Relaxed structures from a DFT study of Co(CH3N(CH3)CH2CHN(CH3)CH3)Cl2 adsorbed on Al/Co-terminated CoAl(110)

They can include metastable forms and reference structures, such as a clean host or a free molecule. Learned potentials proposed many of the starting structures, and made any amorphous part.

A slab (Al56C6Cl2Co57H15N2), relaxed in rev-vdW-DF2 with the first 56 atoms held:
138
Lattice="13.9062 0 0 -4.6354 11.472 0 0 0 25" pbc="T T F"
Al 0 0 6
Al 6.953 0 6
Co 4.635 0.819 6
Co 11.589 0.819 6
Al 2.318 1.639 6
Al 9.271 1.639 6
Co 0 2.458 6
Co 6.953 2.458 6
Al 4.635 3.278 6
Al 11.589 3.278 6
Co 2.318 4.097 6
Co 9.271 4.097 6
Al 0 4.917 6
Al 6.953 4.917 6
Co -2.318 5.736 6
Co 4.635 5.736 6
Al 2.318 6.555 6
Al 9.271 6.555 6
Co 0 7.375 6
Co 6.953 7.375 6
Al -2.318 8.194 6
Al 4.635 8.194 6
Co 2.318 9.014 6
Co 9.271 9.014 6
Al 0 9.833 6
Al 6.953 9.833 6
Co -2.318 10.653 6
Co 4.635 10.653 6
Al 3.477 0 8.007
Al 10.43 0 8.007
Co 1.159 0.819 8.007
Co 8.112 0.819 8.007
Al 5.794 1.639 8.007
Al 12.747 1.639 8.007
Co 3.477 2.458 8.007
Co 10.43 2.458 8.007
Al 1.159 3.278 8.007
Al 8.112 3.278 8.007
Co -1.159 4.097 8.007
Co 5.794 4.097 8.007
Al 3.477 4.917 8.007
Al 10.43 4.917 8.007
Co 1.159 5.736 8.007
Co 8.112 5.736 8.007
Al -1.159 6.555 8.007
Al 5.794 6.555 8.007
Co 3.477 7.375 8.007
Co 10.43 7.375 8.007
Al 1.159 8.194 8.007
Al 8.112 8.194 8.007
Co -1.159 9.014 8.007
Co 5.794 9.014 8.007
Al -3.477 9.833 8.007
Al 3.477 9.833 8.007
Co 1.159 10.653 8.007
Co 8.112 10.653 8.007
Al 6.951 0.006 10.027
Co 4.632 0.817 10.003
Co 11.585 0.816 9.993
Al 2.309 1.648 10.002
Al 9.272 1.638 10.011
Co -0.006 2.453 9.99
Co 6.959 2.458 9.989
Al 4.641 3.28 10.001
Al 11.583 3.267 10.007
Co 2.312 4.1 9.981
Co 9.266 4.101 9.982
Al -0.007 4.901 10.001
Al 6.952 4.916 10.007
Co -2.318 5.755 10.016
Co 4.633 5.755 10.005
Al 2.329 6.547 10.014
Co -0.011 7.37 9.99
Co 6.954 7.372 9.982
Al 4.638 8.194 10.037
Co 2.327 9.018 10
Co 9.289 8.994 10.004
Al -0.003 9.84 10.015
Al 6.953 9.835 10.006
Co -2.304 10.643 10.004
Co 4.638 10.652 9.992
Al 9.267 11.47 10.003
Al 9.285 6.561 10.055
Al -2.318 8.188 10.1
Co 1.132 0.815 11.923
Co 8.129 0.831 11.942
Co 10.425 2.446 11.941
Co 3.491 2.472 11.918
Co -1.171 4.064 11.923
Co 5.802 4.094 11.934
Co 1.141 5.686 11.919
Co 8.086 5.715 11.938
Co 5.809 9.034 11.939
Co 8.114 10.651 11.927
Al 10.424 4.878 12.039
Co 3.484 7.309 12.029
Al 1.201 8.188 11.973
Al 8.082 8.195 12.043
Co -1.066 9.038 12.033
Co 1.154 10.613 11.98
Al 10.443 0.005 12.141
Al 3.413 0.102 12.089
Al 5.801 1.649 12.1
Al 12.735 1.629 12.142
Al 1.165 3.249 12.104
Al 8.112 3.271 12.126
Al 3.489 4.866 12.076
Al -1.179 6.536 12.118
Al 5.805 6.55 12.119
Al -3.47 9.855 12.059
Al 3.491 9.852 12.088
Co 10.403 7.371 12.204
Co 0.47 6.832 13.837
Cl -0.198 10.309 13.886
Cl 2.664 7.297 14.219
N 10.353 7.321 14.469
H 8.718 5.979 14.565
H 8.487 8.341 14.633
H 10.304 5.187 14.68
H -1.585 5.447 14.703
H 9.92 9.402 14.691
C -1.176 6.46 14.808
H -1.874 8.514 14.833
C 9.731 6.073 14.982
C 9.517 8.43 15.004
C -2.225 7.512 15.118
H 0.277 4.383 15.361
N -0.021 6.446 15.669
H 9.677 6.107 16.089
H 9.499 8.384 16.111
C 0.428 5.129 16.151
H -2.406 7.515 16.216
H -0.05 8.494 16.211
H 1.498 5.18 16.392
C 0.206 7.521 16.646
H 1.273 7.53 16.906
H -0.143 4.841 17.052
H -0.39 7.349 17.56

A slab (Al56C6Cl2Co57H15N2, net moment 2 μB), relaxed in rev-vdW-DF2 with the first 56 atoms held:
138
Lattice="13.9062 0 0 -4.6354 11.472 0 0 0 25" pbc="T T F"
Al 0 0 6
Al 6.953 0 6
Co 4.635 0.819 6
Co 11.589 0.819 6
Al 2.318 1.639 6
Al 9.271 1.639 6
Co 0 2.458 6
Co 6.953 2.458 6
Al 4.635 3.278 6
Al 11.589 3.278 6
Co 2.318 4.097 6
Co 9.271 4.097 6
Al 0 4.917 6
Al 6.953 4.917 6
Co -2.318 5.736 6
Co 4.635 5.736 6
Al 2.318 6.555 6
Al 9.271 6.555 6
Co 0 7.375 6
Co 6.953 7.375 6
Al -2.318 8.194 6
Al 4.635 8.194 6
Co 2.318 9.014 6
Co 9.271 9.014 6
Al 0 9.833 6
Al 6.953 9.833 6
Co -2.318 10.653 6
Co 4.635 10.653 6
Al 3.477 0 8.007
Al 10.43 0 8.007
Co 1.159 0.819 8.007
Co 8.112 0.819 8.007
Al 5.794 1.639 8.007
Al 12.747 1.639 8.007
Co 3.477 2.458 8.007
Co 10.43 2.458 8.007
Al 1.159 3.278 8.007
Al 8.112 3.278 8.007
Co -1.159 4.097 8.007
Co 5.794 4.097 8.007
Al 3.477 4.917 8.007
Al 10.43 4.917 8.007
Co 1.159 5.736 8.007
Co 8.112 5.736 8.007
Al -1.159 6.555 8.007
Al 5.794 6.555 8.007
Co 3.477 7.375 8.007
Co 10.43 7.375 8.007
Al 1.159 8.194 8.007
Al 8.112 8.194 8.007
Co -1.159 9.014 8.007
Co 5.794 9.014 8.007
Al -3.477 9.833 8.007
Al 3.477 9.833 8.007
Co 1.159 10.653 8.007
Co 8.112 10.653 8.007
Al 13.897 0.005 10.005
Co 4.641 0.816 9.99
Co 11.579 0.823 9.991
Al 2.321 1.647 10.008
Al 9.264 1.636 10.017
Co 0.002 2.481 10.036
Co 6.955 2.459 9.989
Al 4.641 3.28 10.006
Al 11.601 3.279 10.039
Co 2.312 4.096 10.018
Co 9.272 4.097 9.992
Al 0.02 4.886 10.04
Al 6.955 4.916 10.008
Co 4.641 5.742 9.988
Co 11.576 5.721 9.986
Al 2.327 6.548 10.016
Al 9.262 6.565 10.035
Co 0.022 7.378 9.969
Co 6.951 7.372 9.998
Al -2.323 8.206 9.997
Al 4.635 8.197 10.017
Co 2.314 9.011 9.994
Co 9.269 9.005 9.999
Al -0.002 9.833 10.04
Al 6.946 9.83 10.007
Co -2.309 10.648 9.994
Co 4.632 10.652 9.993
Al 2.317 11.469 10.014
Al -1.125 6.523 11.837
Co 8.1 0.811 11.945
Co 1.166 0.854 11.915
Co 10.419 2.448 11.931
Co 3.481 2.459 11.922
Co 5.803 4.104 11.934
Co 8.079 5.723 11.948
Co 3.476 7.376 11.94
Co 5.8 9.018 11.941
Co 8.07 10.647 11.931
Co 1.179 5.723 12.021
Co 10.458 7.455 11.985
Co -1.246 9.024 11.996
Co 1.176 10.659 11.953
Al 3.482 0.002 12.098
Al 5.797 1.647 12.115
Al 12.757 1.598 12.076
Al 8.1 3.264 12.133
Co -1.172 4.071 12.112
Al 3.5 4.915 12.076
Al 10.369 4.952 12.068
Al 5.782 6.563 12.136
Al 1.153 8.196 12.098
Al 8.108 8.189 12.136
Al 3.484 9.828 12.132
Al -3.546 9.923 12.063
Al 5.774 11.47 12.138
Al 1.192 3.266 12.475
Cl -1.955 7.677 13.848
Co -0.235 5.941 13.988
Cl 11.916 4.292 14.24
H 3.449 2.095 14.383
H 1.371 0.813 14.541
N 1.552 2.89 14.87
H 3.483 3.786 14.925
H 2.196 5.548 14.872
H 1.932 7.747 14.988
H -0.134 1.622 15.05
C 3.006 2.812 15.096
C 1.163 5.303 15.144
C 0.953 1.586 15.206
C 0.965 3.931 15.734
N 0.488 6.407 15.749
H -0.104 3.708 15.839
C 1.248 7.668 15.843
H 0.55 8.517 15.82
H 3.218 2.477 16.131
H 1.166 1.316 16.259
H 1.421 3.863 16.75
H -1.036 5.337 16.766
H 1.826 7.691 16.783
C -0.407 6.222 16.903
H -1.059 7.102 16.976
H 0.178 6.128 17.835

A slab (Al56C6Cl2Co57H15N2, net moment 1.7 μB), relaxed in rev-vdW-DF2 with the first 56 atoms held:
138
Lattice="13.9062 0 0 -4.6354 11.472 0 0 0 25" pbc="T T F"
Al 0 0 6
Al 6.953 0 6
Co 4.635 0.819 6
Co 11.589 0.819 6
Al 2.318 1.639 6
Al 9.271 1.639 6
Co 0 2.458 6
Co 6.953 2.458 6
Al 4.635 3.278 6
Al 11.589 3.278 6
Co 2.318 4.097 6
Co 9.271 4.097 6
Al 0 4.917 6
Al 6.953 4.917 6
Co -2.318 5.736 6
Co 4.635 5.736 6
Al 2.318 6.555 6
Al 9.271 6.555 6
Co 0 7.375 6
Co 6.953 7.375 6
Al -2.318 8.194 6
Al 4.635 8.194 6
Co 2.318 9.014 6
Co 9.271 9.014 6
Al 0 9.833 6
Al 6.953 9.833 6
Co -2.318 10.653 6
Co 4.635 10.653 6
Al 3.477 0 8.007
Al 10.43 0 8.007
Co 1.159 0.819 8.007
Co 8.112 0.819 8.007
Al 5.794 1.639 8.007
Al 12.747 1.639 8.007
Co 3.477 2.458 8.007
Co 10.43 2.458 8.007
Al 1.159 3.278 8.007
Al 8.112 3.278 8.007
Co -1.159 4.097 8.007
Co 5.794 4.097 8.007
Al 3.477 4.917 8.007
Al 10.43 4.917 8.007
Co 1.159 5.736 8.007
Co 8.112 5.736 8.007
Al -1.159 6.555 8.007
Al 5.794 6.555 8.007
Co 3.477 7.375 8.007
Co 10.43 7.375 8.007
Al 1.159 8.194 8.007
Al 8.112 8.194 8.007
Co -1.159 9.014 8.007
Co 5.794 9.014 8.007
Al -3.477 9.833 8.007
Al 3.477 9.833 8.007
Co 1.159 10.653 8.007
Co 8.112 10.653 8.007
Al 6.96 0 10.009
Al 13.903 0.002 10.015
Co 4.631 0.813 9.986
Co 11.587 0.821 9.987
Al 2.307 1.628 10.008
Al 9.27 1.648 10.013
Co -0.002 2.462 9.986
Co 6.95 2.48 10.019
Al 4.636 3.261 9.996
Al 11.584 3.282 10.013
Co 2.31 4.096 9.99
Co 9.275 4.121 10.031
Al 0.003 4.922 10.023
Al 6.959 4.915 10.046
Co 4.648 5.729 10.024
Co 11.579 5.726 10.01
Al 2.318 6.558 10.012
Al 9.281 6.561 9.995
Co 0.004 7.367 9.989
Co 6.96 7.365 10.004
Al -2.32 8.194 9.998
Al 4.634 8.195 10.042
Co 2.327 9.008 10
Co 9.269 9.02 9.982
Al -0.007 9.838 10.005
Al 6.95 9.838 10.009
Co -2.325 10.652 9.993
Co 4.637 10.656 9.996
Co 1.152 0.817 11.947
Co 8.117 0.829 11.94
Co 3.45 2.434 11.906
Co 10.426 2.479 11.93
Co -1.161 4.099 11.927
Co 10.428 7.375 11.908
Co -1.193 9.023 11.925
Co 5.812 9.043 11.945
Co 1.155 10.662 11.931
Co 8.101 10.662 11.941
Co 5.733 4.036 12.026
Al 3.464 4.864 11.996
Co 1.165 5.81 11.999
Co 8.152 5.76 11.999
Co 3.4 7.377 12.003
Al 10.427 0.025 12.133
Al 5.808 1.579 12.068
Al 12.74 1.636 12.101
Al 1.14 3.272 12.095
Al -1.162 6.566 12.067
Al 5.798 6.596 12.117
Al 8.12 8.228 12.081
Al 1.092 8.276 12.061
Al -3.495 9.836 12.127
Al 3.478 9.846 12.131
Al -1.169 11.458 12.134
Al 8.135 3.281 12.165
Al 10.457 4.918 12.422
Co 6.967 5.097 13.859
Cl 2.587 6.186 13.852
Cl 5.202 3.748 14.225
H -1.36 3.997 14.633
N 10.693 5.009 14.739
H 10.796 7.143 14.707
H -1.549 6.308 14.799
H 8.739 6.843 14.765
H 11.13 2.94 14.857
C 8.356 5.836 14.953
H 6.684 7.809 14.972
H 9.061 3.804 15.229
C 11.58 3.898 15.152
C 11.317 6.284 15.153
C 9.395 4.838 15.419
N 7.105 5.85 15.65
C 6.468 7.167 15.837
H 5.38 7.034 15.912
H 11.743 3.922 16.247
H 11.316 6.369 16.257
H 9.565 4.932 16.517
H 7.25 3.956 16.6
C 6.87 4.962 16.802
H 6.849 7.641 16.759
H 5.789 4.895 16.973
H 7.357 5.373 17.704

A slab (Al56C6Cl2Co57H15N2, net moment 3.4 μB), relaxed in rev-vdW-DF2 with the first 56 atoms held:
138
Lattice="13.9062 0 0 -4.6354 11.472 0 0 0 25" pbc="T T F"
Al 0 0 6
Al 6.953 0 6
Co 4.635 0.819 6
Co 11.589 0.819 6
Al 2.318 1.639 6
Al 9.271 1.639 6
Co 0 2.458 6
Co 6.953 2.458 6
Al 4.635 3.278 6
Al 11.589 3.278 6
Co 2.318 4.097 6
Co 9.271 4.097 6
Al 0 4.917 6
Al 6.953 4.917 6
Co -2.318 5.736 6
Co 4.635 5.736 6
Al 2.318 6.555 6
Al 9.271 6.555 6
Co 0 7.375 6
Co 6.953 7.375 6
Al -2.318 8.194 6
Al 4.635 8.194 6
Co 2.318 9.014 6
Co 9.271 9.014 6
Al 0 9.833 6
Al 6.953 9.833 6
Co -2.318 10.653 6
Co 4.635 10.653 6
Al 3.477 0 8.007
Al 10.43 0 8.007
Co 1.159 0.819 8.007
Co 8.112 0.819 8.007
Al 5.794 1.639 8.007
Al 12.747 1.639 8.007
Co 3.477 2.458 8.007
Co 10.43 2.458 8.007
Al 1.159 3.278 8.007
Al 8.112 3.278 8.007
Co -1.159 4.097 8.007
Co 5.794 4.097 8.007
Al 3.477 4.917 8.007
Al 10.43 4.917 8.007
Co 1.159 5.736 8.007
Co 8.112 5.736 8.007
Al -1.159 6.555 8.007
Al 5.794 6.555 8.007
Co 3.477 7.375 8.007
Co 10.43 7.375 8.007
Al 1.159 8.194 8.007
Al 8.112 8.194 8.007
Co -1.159 9.014 8.007
Co 5.794 9.014 8.007
Al -3.477 9.833 8.007
Al 3.477 9.833 8.007
Co 1.159 10.653 8.007
Co 8.112 10.653 8.007
Co 4.632 0.822 9.991
Co 11.585 0.831 9.989
Al 2.326 1.643 10.032
Co 0.011 2.462 9.971
Co 6.963 2.46 9.988
Al 4.616 3.271 9.982
Al 11.588 3.273 10.045
Co 2.321 4.098 10.002
Co 9.272 4.093 10.025
Al -0.002 4.921 9.994
Al 6.958 4.926 10.037
Co 4.628 5.722 9.999
Co 11.586 5.738 9.984
Al 2.304 6.569 10.006
Co -0.01 7.378 9.989
Co 6.959 7.358 10.014
Al -2.318 8.196 10.013
Al 4.63 8.198 10
Co 2.314 9.02 9.993
Co 9.276 9.004 9.991
Al -0.004 9.829 10.006
Al 6.959 9.828 10.004
Co -2.317 10.656 9.991
Co 4.625 10.669 9.997
Al -4.625 11.465 10
Al 2.336 11.468 10.044
Al 9.285 1.629 10.088
Al 9.258 6.549 10.056
Co 1.157 0.808 11.934
Co -1.114 4.124 11.928
Co 5.755 4.061 11.927
Co 1.124 5.727 11.919
Co 3.47 7.4 11.926
Co 10.448 7.394 11.947
Co -1.157 9.02 11.94
Co 5.795 9.003 11.919
Co 1.132 10.614 11.937
Co 8.129 10.653 11.924
Al 5.853 1.574 11.987
Al 12.796 1.632 12.01
Co 3.568 2.466 11.993
Al 8.167 3.211 12.023
Al 10.467 4.94 12.043
Al 5.826 11.423 12.045
Al 3.467 -0.001 12.111
Al 1.174 3.271 12.088
Al 3.398 5.013 12.098
Co 8.07 5.665 12.128
Al -1.156 6.573 12.142
Al 5.743 6.589 12.079
Al 1.15 8.171 12.136
Al 8.113 8.215 12.093
Al -3.468 9.836 12.136
Al 3.476 9.822 12.108
Co 8.158 0.817 12.183
Co 10.503 2.439 12.155
Co 6.796 3.775 13.923
Cl 4.122 3.612 13.987
H 5.679 0.623 14.203
C 8.23 1.109 14.258
N 10.588 2.315 14.316
Cl 7.492 5.83 14.42
H 12.23 0.952 14.496
H 7.966 0.084 14.579
H 10.128 0.303 14.612
H 12.66 2.693 14.603
H 9.312 4 14.624
H 11.061 4.354 14.608
C 9.634 1.267 14.825
C 11.915 1.934 14.879
N 7.151 1.987 14.942
C 10.297 3.633 14.932
C 5.962 1.119 15.145
H 5.113 1.704 15.515
H 6.209 0.322 15.871
H 9.633 1.359 15.931
H 11.851 1.879 15.983
H 10.343 3.558 16.036
C 7.485 2.46 16.317
H 8.316 3.167 16.312
H 6.599 2.971 16.72
H 7.726 1.611 16.982
